Relaxed structures from a DFT study of Ag at the coincidence interface of Cu(111) with Ta-terminated rock-salt TaN(111)

They can include metastable forms and reference structures, such as a clean host or a free molecule. Learned potentials proposed many of the starting structures, and made any amorphous part.

A slab (AgCu90N27Ta36), relaxed in r2SCAN with the first 31 atoms held:
154
Lattice="8.849 2.1896 0 -6.3207 6.5687 0 0 0 35.55" pbc="T T F"
N 3.069 7.155 13.028
N 7.215 2.768 13.059
N 2.068 4.055 13.083
N 5.17 4.877 13.058
N -0.067 6.263 13.091
N 1.239 1.227 13.166
N 4.241 1.917 13.184
N -0.879 3.367 13.219
N -2.952 5.534 13.167
Ta 1.726 5.855 14.301
Ta -3.363 7.284 14.332
Ta 0.859 2.966 14.448
Ta 3.802 3.659 14.387
Ta -1.238 5.134 14.439
Ta 4.595 6.515 14.43
Ta -0.328 8.025 14.405
Ta 2.549 8.716 14.428
Ta 6.714 4.328 14.551
Cu 2.815 2.217 16.544
Cu 1.881 4.418 16.527
Cu 0.386 6.465 16.525
Cu 2.893 6.743 16.546
Cu 5.226 2.514 16.648
Cu 4.375 4.782 16.629
Cu -4.516 6.466 16.57
Cu -1.986 6.762 16.557
Cu 0.352 1.827 16.685
Cu 7.64 2.165 16.657
Cu -0.539 4.129 16.67
Cu -2.955 4.54 16.66
Cu -2.065 2.259 17.023
Ta -1.974 2.306 6.517
Ta 0.162 0.093 6.566
Ta 3.095 0.854 6.597
Ta 5.983 1.532 6.604
Ta 0.988 3.021 6.598
Ta 3.885 3.72 6.606
Ta -4.1 4.518 6.567
Ta -1.143 5.233 6.599
Ta 1.824 5.957 6.772
N -0.332 1.806 7.838
N 5.632 3.293 7.779
N -2.41 3.966 7.846
N 0.338 4.529 7.947
N 3.698 5.438 7.871
N -4.49 6.205 7.861
N 1.378 7.847 7.86
N 2.627 2.465 7.967
N -1.631 6.894 7.968
Ta 2.207 4.314 8.974
Ta 0.202 6.405 8.977
Ta 3.047 7.134 9.137
Ta 1.234 1.208 9.245
Ta 4.442 2.146 9.249
Ta 7.236 2.853 9.248
Ta 5.263 4.905 9.249
Ta -0.885 3.349 9.288
Ta -2.941 5.56 9.256
N 3.082 0.85 10.247
N 1.027 3.057 10.322
N -1.098 5.265 10.321
N 3.733 3.794 10.463
N 1.742 5.875 10.495
N -0.267 7.944 10.477
N 4.603 6.541 10.61
N 2.518 8.707 10.619
N 6.735 4.345 10.801
Ta 5.391 3.071 11.746
Ta -4.461 6.226 11.73
Ta -0.267 1.833 11.766
Ta 2.562 2.366 11.755
Ta -2.374 4.015 11.763
Ta 0.362 4.545 11.762
Ta -1.741 6.815 11.755
Ta 3.385 5.316 11.922
Ta 1.241 7.537 11.934
Cu 1.718 5.875 18.647
Cu 1.741 1.469 18.729
Cu 4.214 1.507 18.72
Cu 3.031 3.706 18.651
Cu -0.813 5.835 18.662
Cu -3.314 5.913 18.729
Cu 4.268 5.976 18.724
Cu 0.358 8.034 18.74
Cu 2.941 8.1 18.664
Cu 0.535 3.62 18.751
Cu -0.81 1.452 18.879
Cu -2.033 3.729 18.881
Cu 5.47 3.71 18.862
Cu 2.981 5.146 20.746
Cu 0.477 0.756 20.833
Cu 2.985 0.767 20.82
Cu 1.743 2.949 20.801
Cu 4.227 2.946 20.827
Cu 0.455 5.147 20.759
Cu -4.607 5.165 20.79
Cu -2.074 5.174 20.84
Cu -0.827 7.321 20.799
Cu 1.716 7.333 20.754
Cu 6.763 2.939 20.858
Cu -0.789 2.959 20.861
Cu 5.5 5.165 20.853
Cu 1.715 4.413 22.842
Cu 0.452 6.601 22.848
Cu 2.979 6.596 22.837
Cu -2.077 2.223 22.897
Cu 0.462 2.217 22.887
Cu 2.978 2.217 22.891
Cu 5.5 2.216 22.888
Cu 8.042 2.21 22.873
Cu -3.343 4.42 22.888
Cu -0.808 4.422 22.883
Cu 4.234 4.411 22.871
Cu -4.597 6.595 22.889
Cu -2.076 6.608 22.899
Cu -0.813 1.487 24.936
Cu -2.079 3.688 24.947
Cu 0.452 3.684 24.929
Cu 2.973 3.684 24.932
Cu 5.499 3.683 24.939
Cu -0.813 5.877 24.948
Cu 1.713 5.87 24.914
Cu 4.238 5.873 24.929
Cu 0.447 8.057 24.934
Cu 2.98 8.052 24.93
Cu 1.717 1.488 24.951
Cu 4.24 1.492 24.964
Cu -3.339 5.873 24.963
Cu 0.446 0.75 26.987
Cu 2.974 0.755 27.029
Cu -0.815 2.943 26.983
Cu 1.706 2.948 26.99
Cu 4.232 2.945 27.001
Cu 6.766 2.946 26.983
Cu -4.607 5.133 26.999
Cu -2.077 5.136 27.022
Cu 0.447 5.138 26.99
Cu 2.972 5.136 26.985
Cu 5.5 5.133 26.988
Cu -0.815 7.327 27.019
Cu 1.714 7.324 26.982
Cu -2.075 2.218 29.03
Cu 0.445 2.203 29.032
Cu 8.022 2.217 29.03
Cu 2.941 2.263 29.047
Cu 5.527 2.269 29.041
Cu -3.372 4.352 29.044
Cu -0.782 4.355 29.04
Cu 1.711 4.41 29.035
Cu 4.23 4.402 29.038
Cu -4.67 6.586 29.047
Cu 0.506 6.594 29.039
Cu 2.979 6.587 29.035
Ag -2.08 6.594 29.353

A slab (AgCu91N27Ta36), relaxed in r2SCAN with the first 31 atoms held:
155
Lattice="8.849 2.1896 0 -6.3207 6.5687 0 0 0 35.55" pbc="T T F"
N 3.069 7.155 13.028
N 7.215 2.768 13.059
N 2.068 4.055 13.083
N 5.17 4.877 13.058
N -0.067 6.263 13.091
N 1.239 1.227 13.166
N 4.241 1.917 13.184
N -0.879 3.367 13.219
N -2.952 5.534 13.167
Ta 1.726 5.855 14.301
Ta -3.363 7.284 14.332
Ta 0.859 2.966 14.448
Ta 3.802 3.659 14.387
Ta -1.238 5.134 14.439
Ta 4.595 6.515 14.43
Ta -0.328 8.025 14.405
Ta 2.549 8.716 14.428
Ta 6.714 4.328 14.551
Cu 2.815 2.217 16.544
Cu 1.881 4.418 16.527
Cu 0.386 6.465 16.525
Cu 2.893 6.743 16.546
Cu 5.226 2.514 16.648
Cu 4.375 4.782 16.629
Cu -4.516 6.466 16.57
Cu -1.986 6.762 16.557
Cu 0.352 1.827 16.685
Cu 7.64 2.165 16.657
Cu -0.539 4.129 16.67
Cu -2.955 4.54 16.66
Cu -2.065 2.259 17.023
Ag 0.313 6.475 4.517
Ta 0.192 0.139 6.492
Ta -1.94 2.345 6.483
Ta -4.062 4.542 6.517
Ta 3.11 0.879 6.584
Ta 5.98 1.598 6.64
Ta 1.01 3.04 6.59
Ta 3.911 3.746 6.619
Ta -1.147 5.231 6.592
Ta 1.895 5.963 6.745
N -0.311 1.815 7.822
N 5.667 3.357 7.775
N -2.411 3.976 7.838
N -4.493 6.218 7.823
N 1.456 7.836 7.793
N 0.372 4.563 7.943
N 3.687 5.511 7.863
N 2.62 2.471 7.97
N -1.632 6.882 7.971
Ta 2.234 4.316 8.987
Ta 0.224 6.442 8.973
Ta 1.233 1.188 9.236
Ta 4.457 2.146 9.229
Ta 7.267 2.829 9.223
Ta 5.25 4.931 9.246
Ta -2.961 5.573 9.242
Ta 3.078 7.186 9.192
Ta -0.88 3.36 9.273
N 3.09 0.866 10.242
N 1.027 3.054 10.309
N -1.097 5.275 10.296
N 3.743 3.79 10.47
N 1.744 5.875 10.505
N -0.264 7.947 10.48
N 4.619 6.532 10.65
N 2.507 8.731 10.67
N 6.74 4.337 10.769
Ta 5.398 3.071 11.745
Ta -4.458 6.224 11.727
Ta -1.737 6.812 11.75
Ta -0.266 1.85 11.773
Ta 2.554 2.368 11.755
Ta -2.358 4.012 11.762
Ta 0.357 4.548 11.754
Ta 3.381 5.315 11.926
Ta 1.24 7.533 11.936
Cu 1.718 5.876 18.647
Cu 1.741 1.471 18.728
Cu 4.214 1.508 18.72
Cu 3.031 3.707 18.651
Cu -0.813 5.836 18.662
Cu -3.314 5.914 18.728
Cu 4.268 5.976 18.724
Cu 0.359 8.035 18.739
Cu 2.941 8.101 18.665
Cu 0.535 3.622 18.752
Cu -0.809 1.453 18.879
Cu -2.033 3.73 18.88
Cu 5.47 3.711 18.862
Cu 2.982 5.149 20.748
Cu 0.478 0.759 20.834
Cu 2.985 0.77 20.818
Cu 4.227 2.948 20.827
Cu 1.742 2.952 20.802
Cu 0.456 5.149 20.76
Cu -4.606 5.167 20.79
Cu -2.074 5.176 20.839
Cu -0.826 7.324 20.798
Cu 1.717 7.335 20.755
Cu 6.764 2.941 20.858
Cu -0.789 2.96 20.861
Cu 5.5 5.165 20.854
Cu 1.715 4.417 22.845
Cu 0.455 6.605 22.847
Cu 2.98 6.598 22.84
Cu -2.076 2.223 22.899
Cu 0.46 2.22 22.889
Cu 2.977 2.221 22.89
Cu 5.502 2.219 22.887
Cu 8.044 2.214 22.875
Cu -3.342 4.421 22.886
Cu -0.807 4.423 22.881
Cu 4.234 4.413 22.874
Cu -4.598 6.598 22.887
Cu -2.076 6.611 22.892
Cu -0.813 1.49 24.946
Cu -2.077 3.688 24.946
Cu 0.452 3.686 24.934
Cu 2.972 3.687 24.936
Cu 5.501 3.686 24.945
Cu -0.81 5.879 24.937
Cu 1.714 5.875 24.918
Cu 4.24 5.875 24.932
Cu 0.45 8.063 24.934
Cu 2.98 8.057 24.935
Cu 1.714 1.492 24.951
Cu 4.24 1.498 24.953
Cu -3.34 5.875 24.952
Cu 0.448 0.754 27
Cu 2.975 0.758 27.008
Cu -0.815 2.948 26.996
Cu 1.709 2.948 26.998
Cu 6.766 2.949 26.996
Cu 4.235 2.951 27.001
Cu -4.609 5.136 26.999
Cu -2.077 5.14 27.001
Cu 0.449 5.139 26.99
Cu 2.973 5.139 26.99
Cu 5.502 5.14 26.997
Cu -0.815 7.329 26.999
Cu 1.711 7.326 26.99
Cu -2.082 2.217 29.037
Cu 0.446 2.215 29.039
Cu 2.974 2.217 29.044
Cu 5.503 2.218 29.039
Cu 8.031 2.215 29.037
Cu -3.344 4.407 29.04
Cu -0.815 4.406 29.038
Cu 1.711 4.406 29.036
Cu 4.238 4.408 29.038
Cu -4.61 6.594 29.044
Cu -2.079 6.596 29.044
Cu 0.449 6.595 29.036
Cu 2.975 6.595 29.036
